Relaxed structures from a DFT study of the Σ11 (441)/(-2-25)[1-10] asymmetric tilt grain boundary in CsCl-type RhAl

They can include metastable forms and reference structures, such as a clean host or a free molecule. Learned potentials proposed many of the starting structures, and made any amorphous part.

One form of the boundary (50 Al and 50 Rh atoms), relaxed in r2SCAN:
100
Lattice="4.2123 0 0 2.1061 12.0989 0.0037 -2.1061 4.839 26.6782" pbc="T T T"
Rh 1.053 6.049 0
Al 3.159 4.582 0.269
Rh 1.053 3.113 0.545
Al 3.159 1.657 0.789
Rh 3.159 12.285 1.053
Al 5.265 10.831 1.256
Rh 3.159 9.356 1.528
Al 5.265 7.884 1.768
Rh 3.159 6.412 2.064
Al 1.053 4.926 2.36
Rh 3.159 3.477 2.601
Al 1.053 1.992 2.931
Rh 5.265 12.662 3.114
Al 3.159 11.217 3.426
Rh 5.265 9.736 3.52
Al 3.159 8.26 3.911
Rh 1.053 6.8 4.076
Al 3.159 5.302 4.497
Rh 1.053 3.816 4.665
Al 3.159 2.409 4.954
Al 5.265 11.506 5.349
Rh 3.159 13.02 5.334
Al 1.053 8.708 5.747
Rh 3.159 10.091 5.666
Al 1.053 5.669 6.236
Rh 3.159 7.219 6.284
Rh 3.159 4.04 6.877
Al 5.265 13.214 7.328
Rh 1.053 10.514 7.614
Al 1.053 2.88 8.102
Al 1.053 7.82 8.091
Rh 1.053 5.365 8.492
Rh 3.159 12.412 8.54
Al 3.159 9.736 8.703
Rh 3.159 7.201 9.301
Al 3.159 4.633 9.479
Rh 3.159 2.138 9.599
Al 1.053 11.645 9.865
Rh 1.053 9.072 10.245
Al 1.053 6.499 10.635
Rh 1.053 3.862 10.836
Al 3.159 13.443 10.876
Rh 3.159 10.886 11.19
Al 3.159 8.311 11.502
Rh 3.159 5.714 11.875
Al 3.159 3.157 12.047
Rh 1.053 12.722 12.224
Al 1.053 10.156 12.514
Rh 1.053 7.567 12.874
Al 1.053 4.969 13.156
Rh 1.053 2.424 13.338
Al 3.159 11.977 13.521
Rh 3.159 9.379 13.803
Al 3.159 6.79 14.163
Rh 3.159 4.225 14.452
Al 1.053 13.789 14.63
Rh 1.053 11.232 14.802
Al 1.053 8.635 15.174
Rh 1.053 6.06 15.487
Al 1.053 3.503 15.8
Rh 3.159 13.084 15.84
Al 3.159 10.447 16.042
Rh 3.159 7.874 16.432
Al 3.159 5.301 16.811
Rh 1.053 14.808 17.078
Al 1.053 12.313 17.197
Rh 1.053 9.745 17.375
Al 1.053 7.21 17.973
Rh 1.053 4.534 18.137
Rh 3.159 11.581 18.184
Al 3.159 9.126 18.586
Al 3.159 14.066 18.575
Rh 3.159 6.432 19.063
Al -1.053 3.732 19.348
Rh 1.053 12.906 19.8
Rh 1.053 9.727 20.393
Al 3.159 11.277 20.441
Al 3.159 8.238 20.93
Rh 1.053 6.855 21.011
Rh 1.053 3.926 21.343
Al -1.053 5.44 21.327
Al 1.053 14.537 21.723
Rh 3.159 13.13 22.011
Al 1.053 11.644 22.179
Rh 3.159 10.146 22.6
Al 1.053 8.686 22.766
Rh -1.053 7.21 23.157
Al 1.053 5.729 23.251
Rh -1.053 4.285 23.563
Al 3.159 14.955 23.745
Rh 1.053 13.469 24.075
Al 3.159 12.02 24.316
Rh 1.053 10.534 24.612
Al -1.053 9.063 24.909
Rh 1.053 7.59 25.149
Al -1.053 6.115 25.421
Rh 1.053 4.661 25.623
Al 1.053 15.289 25.888
Rh 3.159 13.833 26.131
Al 1.053 12.364 26.408

One form of the boundary (48 Al and 48 Rh atoms), relaxed in r2SCAN:
96
Lattice="4.2123 0 0 2.1061 12.0989 -0.0018 0 -6.2653 25.8714" pbc="T T T"
Rh 1.053 6.049 0
Al 3.159 4.597 0.242
Rh 1.053 3.125 0.52
Al 3.159 1.661 0.748
Rh 1.053 0.186 1.035
Al 5.265 10.796 1.306
Rh 3.159 9.343 1.551
Al 5.265 7.877 1.816
Rh 3.159 6.427 2.063
Al 1.053 4.978 2.371
Rh 3.159 3.512 2.538
Al 1.053 2.017 2.884
Rh 3.159 0.567 3.053
Al 3.159 11.172 3.445
Rh 5.265 9.69 3.572
Al 3.159 8.276 3.998
Rh 5.265 6.799 4.11
Al 3.159 5.35 4.44
Rh 1.053 3.865 4.641
Al 3.159 2.445 4.765
Al 3.159 -0.607 5.229
Rh 1.053 0.973 5.258
Rh 3.159 10.062 5.747
Rh 3.159 7.134 6.201
Al 5.265 5.724 6.457
Rh 3.159 4.107 6.698
Al 3.159 1.413 7.106
Al 5.265 8.46 7.212
Rh 3.159 -1.097 7.498
Al 1.053 3.281 7.889
Rh 1.053 0.742 8.329
Al 1.053 -1.89 8.463
Al 3.159 5.225 8.924
Rh 3.159 7.729 8.853
Rh 3.159 2.641 9.296
Al 3.159 0.037 9.65
Rh 5.265 9.521 9.902
Al 5.265 6.962 9.989
Rh 5.265 4.425 10.321
Al 1.053 1.859 10.574
Rh 1.053 -0.721 10.898
Al 3.159 8.796 11.123
Rh 3.159 6.214 11.374
Al 3.159 3.677 11.614
Rh 3.159 1.122 11.913
Al 3.159 -1.478 12.173
Rh 5.265 8.037 12.423
Al 5.265 5.478 12.653
Rh 1.053 2.915 12.935
Al 1.053 0.352 13.218
Rh 1.053 -2.207 13.448
Al 3.159 7.308 13.698
Rh 3.159 4.707 13.958
Al 3.159 2.153 14.257
Rh 3.159 -0.385 14.496
Al 3.159 -2.966 14.748
Rh 5.265 6.551 14.973
Al 5.265 3.971 15.296
Rh 1.053 1.405 15.549
Al 1.053 -1.132 15.882
Rh 1.053 -3.691 15.969
Al 3.159 5.793 16.221
Rh 3.159 3.189 16.574
Al 3.159 0.605 16.947
Rh 3.159 -1.899 17.017
Al 5.265 7.72 17.407
Rh 5.265 5.087 17.541
Al 5.265 2.549 17.981
Rh 3.159 6.927 18.372
Al 1.053 -2.631 18.659
Al 3.159 4.416 18.764
Rh 3.159 1.722 19.172
Al 1.053 0.106 19.414
Rh 3.159 -1.304 19.67
Rh 3.159 -4.232 20.123
Rh 5.265 4.857 20.612
Al 3.159 6.437 20.641
Al 3.159 3.385 21.105
Rh 5.265 1.965 21.23
Al 3.159 0.479 21.431
Rh 1.053 -0.969 21.76
Al 3.159 -2.447 21.873
Rh 1.053 -3.86 22.298
Al 3.159 -5.342 22.426
Rh 3.159 5.263 22.818
Al 5.265 3.813 22.987
Rh 3.159 2.318 23.333
Al 5.265 0.852 23.499
Rh 3.159 -0.598 23.807
Al 1.053 -2.047 24.054
Rh 3.159 -3.513 24.319
Al 1.053 -4.966 24.565
Rh 5.265 5.644 24.836
Al 3.159 4.169 25.122
Rh 5.265 2.705 25.35
Al 3.159 1.233 25.629

One form of the boundary (50 Al and 50 Rh atoms), relaxed in r2SCAN:
100
Lattice="4.2123 0 0 2.1061 12.0989 0.0056 -2.1061 5.3305 27.0303" pbc="T T T"
Rh 3.159 4.579 0.271
Al 1.053 3.11 0.558
Rh 3.159 1.649 0.776
Al 3.159 12.288 1.058
Rh 5.265 10.825 1.262
Al 3.159 9.367 1.556
Rh 5.265 7.891 1.765
Al 3.159 6.405 2.095
Rh 1.053 4.95 2.328
Al 3.159 3.48 2.643
Rh 1.053 2.023 2.848
Al 5.265 12.672 3.112
Rh 3.159 11.208 3.339
Al 5.265 9.768 3.572
Rh 3.159 8.264 3.814
Al 1.053 6.807 4.084
Rh 3.159 5.28 4.413
Al 1.053 3.769 4.761
Rh 3.159 2.328 4.922
Rh 5.265 11.58 5.366
Al 3.159 13.11 5.731
Rh 1.053 8.675 5.761
Al 3.159 10.123 5.769
Rh 1.053 5.728 6.292
Al 3.159 7.224 6.412
Al 3.159 4.035 6.963
Rh 5.265 13.458 7.508
Al 1.053 10.733 7.706
Rh 1.053 8.123 8.253
Rh 1.053 3.217 8.527
Al 1.053 5.671 8.599
Al 3.159 12.647 8.656
Rh 3.159 10.051 9.057
Al 3.159 7.47 9.397
Rh 3.159 4.913 9.732
Al 3.159 2.375 9.772
Rh 1.053 11.889 10.051
Al 1.053 9.316 10.389
Rh 1.053 6.722 10.81
Al 1.053 4.13 10.94
Rh 3.159 13.7 11.108
Al 3.159 11.125 11.328
Rh 3.159 8.544 11.736
Al 3.159 5.961 12.027
Rh 3.159 3.395 12.243
Al 1.053 12.958 12.401
Rh 1.053 10.398 12.677
Al 1.053 7.81 13.049
Rh 1.053 5.221 13.333
Al 1.053 2.671 13.514
Rh 3.159 12.221 13.695
Al 3.159 9.632 13.979
Rh 3.159 7.044 14.351
Al 3.159 4.484 14.627
Rh 1.053 14.047 14.785
Al 1.053 11.481 15.001
Rh 1.053 8.898 15.292
Al 1.053 6.316 15.699
Rh 1.053 3.742 15.92
Al 3.159 13.312 16.087
Rh 3.159 10.72 16.218
Al 3.159 8.126 16.639
Rh 3.159 5.553 16.977
Rh 1.053 12.529 17.296
Al 1.053 15.067 17.255
Al 1.053 9.972 17.631
Rh 1.053 7.391 17.971
Al 1.053 4.794 18.372
Al 3.159 11.771 18.428
Rh 3.159 14.225 18.5
Rh 3.159 9.319 18.774
Al 3.159 6.709 19.321
Rh -1.053 3.983 19.52
Al 1.053 13.406 20.065
Al 1.053 10.218 20.616
Rh 3.159 11.714 20.736
Al 1.053 4.332 21.297
Al 1.053 7.319 21.258
Rh 3.159 8.767 21.266
Rh -1.053 5.862 21.662
Rh 1.053 15.113 22.106
Al 3.159 13.673 22.267
Rh 1.053 12.162 22.615
Al 3.159 10.635 22.943
Rh 1.053 9.178 23.213
Al -1.053 7.674 23.456
Rh 1.053 6.234 23.689
Al -1.053 4.77 23.916
Rh 3.159 15.419 24.18
Al 1.053 13.961 24.384
Rh 3.159 12.492 24.7
Al 1.053 11.036 24.933
Rh -1.053 9.551 25.263
Al 1.053 8.075 25.472
Rh -1.053 6.617 25.766
Al 1.053 5.154 25.97
Rh 1.053 15.793 26.252
Al 3.159 14.331 26.47
Rh 1.053 12.862 26.757
Al -1.053 11.38 27.03

One form of the boundary (98 Al and 98 Rh atoms), relaxed in r2SCAN:
196
Lattice="8.4246 0 -0.0012 2.1061 12.0989 0 -2.1051 5.0765 26.3015" pbc="T T T"
Rh 1.053 6.049 0
Rh 5.265 6.049 0
Al 3.148 4.589 0.259
Al 7.383 4.589 0.258
Rh 1.053 3.125 0.53
Rh 5.266 3.116 0.54
Al 3.15 1.664 0.775
Al 7.38 1.66 0.769
Rh 3.156 12.289 1.043
Rh 7.375 12.28 1.047
Al 5.263 10.834 1.246
Al 9.48 10.803 1.292
Rh 3.154 9.347 1.54
Rh 7.377 9.347 1.54
Al 5.266 7.887 1.756
Al 9.477 7.865 1.826
Rh 3.149 6.414 2.073
Rh 7.382 6.414 2.073
Al 5.266 4.935 2.338
Al 1.053 4.951 2.403
Rh 3.145 3.491 2.583
Rh 7.386 3.49 2.58
Al 1.055 2.026 2.931
Al 5.263 1.984 2.896
Rh 5.262 12.663 3.084
Rh 9.481 12.665 3.083
Al 3.151 11.205 3.413
Al 7.38 11.203 3.418
Rh 5.265 9.74 3.495
Rh 9.478 9.697 3.584
Al 3.125 8.251 3.942
Al 7.405 8.251 3.942
Rh 5.266 6.816 4.026
Rh 1.052 6.791 4.201
Al 3.12 5.315 4.498
Al 7.411 5.314 4.499
Rh 5.265 3.815 4.592
Rh 1.053 3.849 4.738
Al 3.157 2.418 4.887
Al 7.373 2.422 4.88
Al 5.267 11.507 5.302
Al 9.476 11.517 5.283
Rh 3.164 13.025 5.293
Rh 7.366 13.034 5.291
Al 5.265 8.734 5.688
Rh 3.136 10.073 5.67
Rh 7.394 10.073 5.671
Al 5.266 5.644 6.13
Al 1.054 8.569 6.211
Rh 3.232 7.165 6.259
Rh 7.3 7.163 6.262
Al 1.053 5.7 6.688
Rh 7.363 4.05 6.821
Rh 3.165 4.059 6.816
Al 5.255 13.273 7.231
Al 9.484 13.301 7.223
Rh 5.265 10.583 7.544
Rh 1.05 10.731 7.536
Al 1.055 3.026 7.979
Al 5.26 2.954 8.016
Al 5.264 7.898 8.001
Rh 5.264 5.454 8.365
Rh 3.167 12.505 8.417
Rh 7.36 12.51 8.425
Al 3.102 9.765 8.505
Al 7.425 9.762 8.507
Rh 3.141 7.283 9.131
Rh 7.382 7.285 9.143
Al 3.045 4.798 9.24
Al 7.479 4.799 9.249
Rh 3.141 2.281 9.448
Rh 7.386 2.279 9.449
Al 5.262 11.764 9.736
Al 1.052 11.757 9.761
Rh 1.049 9.154 10.045
Rh 5.263 9.204 10.112
Al 1.05 6.585 10.285
Al 5.265 6.639 10.46
Rh 1.051 4.021 10.596
Rh 5.264 3.984 10.658
Al 3.157 13.568 10.721
Al 7.37 13.572 10.722
Rh 3.158 11.004 11.028
Rh 7.369 11.007 11.029
Al 3.141 8.421 11.308
Al 7.384 8.429 11.329
Rh 3.14 5.823 11.667
Rh 7.387 5.83 11.682
Al 3.162 3.284 11.856
Al 7.366 3.286 11.855
Rh 1.052 12.845 12.06
Rh 5.263 12.845 12.059
Al 1.047 10.242 12.304
Al 5.269 10.271 12.362
Rh 1.049 7.665 12.665
Rh 5.267 7.68 12.693
Al 1.05 5.095 12.951
Al 5.266 5.094 12.952
Rh 1.051 2.545 13.14
Rh 7.371 14.631 13.161
Al 3.155 12.082 13.35
Al 7.372 12.081 13.35
Rh 3.155 9.495 13.608
Rh 7.373 9.511 13.636
Al 3.153 6.905 13.939
Al 7.374 6.934 13.997
Rh 3.158 4.331 14.242
Rh 7.37 4.331 14.241
Al 1.056 13.89 14.446
Al 5.26 13.892 14.445
Rh 1.034 11.346 14.619
Rh 5.282 11.353 14.635
Al 1.038 8.747 14.972
Al 5.281 8.755 14.993
Rh 1.053 6.169 15.272
Rh 5.264 6.172 15.274
Al 1.052 3.604 15.579
Al 5.264 3.608 15.58
Rh 3.158 13.192 15.643
Rh 7.37 13.155 15.705
Al 3.157 10.537 15.841
Al 7.372 10.59 16.016
Rh 3.158 7.972 16.189
Rh 7.373 8.022 16.256
Al 7.369 5.419 16.54
Al 3.16 5.412 16.565
Rh 1.036 14.897 16.852
Rh 5.28 14.894 16.853
Al 0.942 12.377 17.052
Al 5.377 12.378 17.061
Rh 1.04 9.891 17.158
Rh 5.281 9.893 17.17
Al 0.997 7.413 17.794
Al 5.319 7.411 17.797
Rh 1.062 4.666 17.876
Rh 5.255 4.671 17.884
Rh 3.157 11.722 17.936
Al 3.157 9.278 18.3
Al 3.162 14.222 18.285
Al 7.367 14.15 18.322
Rh 7.372 6.445 18.765
Rh 3.156 6.593 18.757
Al -1.062 3.875 19.078
Al 3.167 3.903 19.071
Rh 1.059 13.126 19.481
Rh 5.257 13.116 19.486
Al 7.369 11.476 19.613
Rh 1.122 10.013 20.039
Rh 5.19 10.011 20.042
Al 7.368 8.607 20.09
Al 3.156 11.531 20.171
Rh 1.028 7.103 20.63
Rh 5.286 7.103 20.631
Al 3.157 8.442 20.614
Rh 1.055 4.142 21.01
Rh 5.258 4.151 21.009
Al -1.054 5.659 21.018
Al 3.155 5.669 20.999
Al 1.049 14.754 21.421
Al 5.264 14.757 21.414
Rh 7.369 13.327 21.563
Rh 3.157 13.361 21.709
Al 1.011 11.862 21.802
Al 5.302 11.861 21.803
Rh 7.369 10.384 22.1
Rh 3.156 10.36 22.275
Al 1.016 8.924 22.359
Al 5.296 8.924 22.359
Rh -1.056 7.479 22.717
Rh 3.157 7.435 22.806
Al 1.042 5.973 22.883
Al 5.271 5.971 22.888
Rh -1.059 4.511 23.218
Rh 3.16 4.513 23.217
Al 3.159 15.192 23.406
Al 7.367 15.15 23.37
Rh 1.036 13.686 23.721
Rh 5.277 13.685 23.719
Al 7.369 12.225 23.898
Al 3.156 12.241 23.964
Rh 1.04 10.762 24.228
Rh 5.273 10.762 24.228
Al -1.056 9.311 24.475
Al 3.156 9.289 24.545
Rh 1.045 7.828 24.761
Rh 5.268 7.829 24.761
Al -1.058 6.373 25.009
Al 3.159 6.342 25.055
Rh 1.047 4.896 25.255
Rh 5.266 4.887 25.258
Al 1.041 15.516 25.532
Al 5.272 15.512 25.527
Rh 3.156 14.06 25.761
Rh 7.369 14.051 25.771
Al 1.039 12.587 26.043
Al 5.274 12.587 26.043
